Relaxed crystal structures

LiCa4Ge3 (I4/mcm), relaxed in r2SCAN:
{"group": "I4/mcm", "cell": {"a": 7.391, "c": 15.254}, "sites": [["Li", "4c", 0, 0, 0], ["Ca", "16l", 0.1824, 0.6824, 0.1376], ["Ge", "4a", 0, 0, 0.25], ["Ge", "8h", 0.3816, 0.8816, 0]]}

NaCa4Ge3 (I4/mcm), relaxed in r2SCAN:
{"group": "I4/mcm", "cell": {"a": 7.572, "c": 15.127}, "sites": [["Na", "4c", 0, 0, 0], ["Ca", "16l", 0.1828, 0.6828, 0.1382], ["Ge", "4a", 0, 0, 0.25], ["Ge", "8h", 0.3856, 0.8856, 0]]}

Ca3GeO (Pm-3m), no spin, relaxed in r2SCAN:
{"group": "Pm-3m", "cell": {"a": 4.704}, "sites": [["Ge", "1a", 0, 0, 0], ["O", "1b", 0.5, 0.5, 0.5], ["Ca", "3c", 0, 0.5, 0.5]]}

LiCa4SnGe2 (I4/mcm), relaxed in r2SCAN:
{"group": "I4/mcm", "cell": {"a": 7.608, "c": 15.329}, "sites": [["Li", "4c", 0, 0, 0], ["Ca", "16l", 0.1831, 0.6831, 0.1325], ["Sn", "4a", 0, 0, 0.25], ["Ge", "8h", 0.3845, 0.8845, 0]]}

LiCa2Ge2 (P4/mbm), relaxed in r2SCAN:
{"group": "P4/mbm", "cell": {"a": 7.509, "c": 4.286}, "sites": [["Li", "2a", 0, 0, 0], ["Ge", "4g", 0.3811, 0.8811, 0], ["Ca", "4h", 0.174, 0.674, 0.5]]}

Ca5GaGe2 (I4/mcm), relaxed in r2SCAN:
{"group": "I4/mcm", "cell": {"a": 7.756, "c": 14.953}, "sites": [["Ca", "4c", 0, 0, 0], ["Ca", "16l", 0.1775, 0.6775, 0.1399], ["Ga", "4a", 0, 0, 0.25], ["Ge", "8h", 0.3842, 0.8842, 0]]}

LiCa4Ge2Si (I4/mcm), relaxed in r2SCAN:
{"group": "I4/mcm", "cell": {"a": 7.384, "c": 15.228}, "sites": [["Li", "4c", 0, 0, 0], ["Ca", "16l", 0.1827, 0.6827, 0.1379], ["Si", "4a", 0, 0, 0.25], ["Ge", "8h", 0.3817, 0.8817, 0]]}
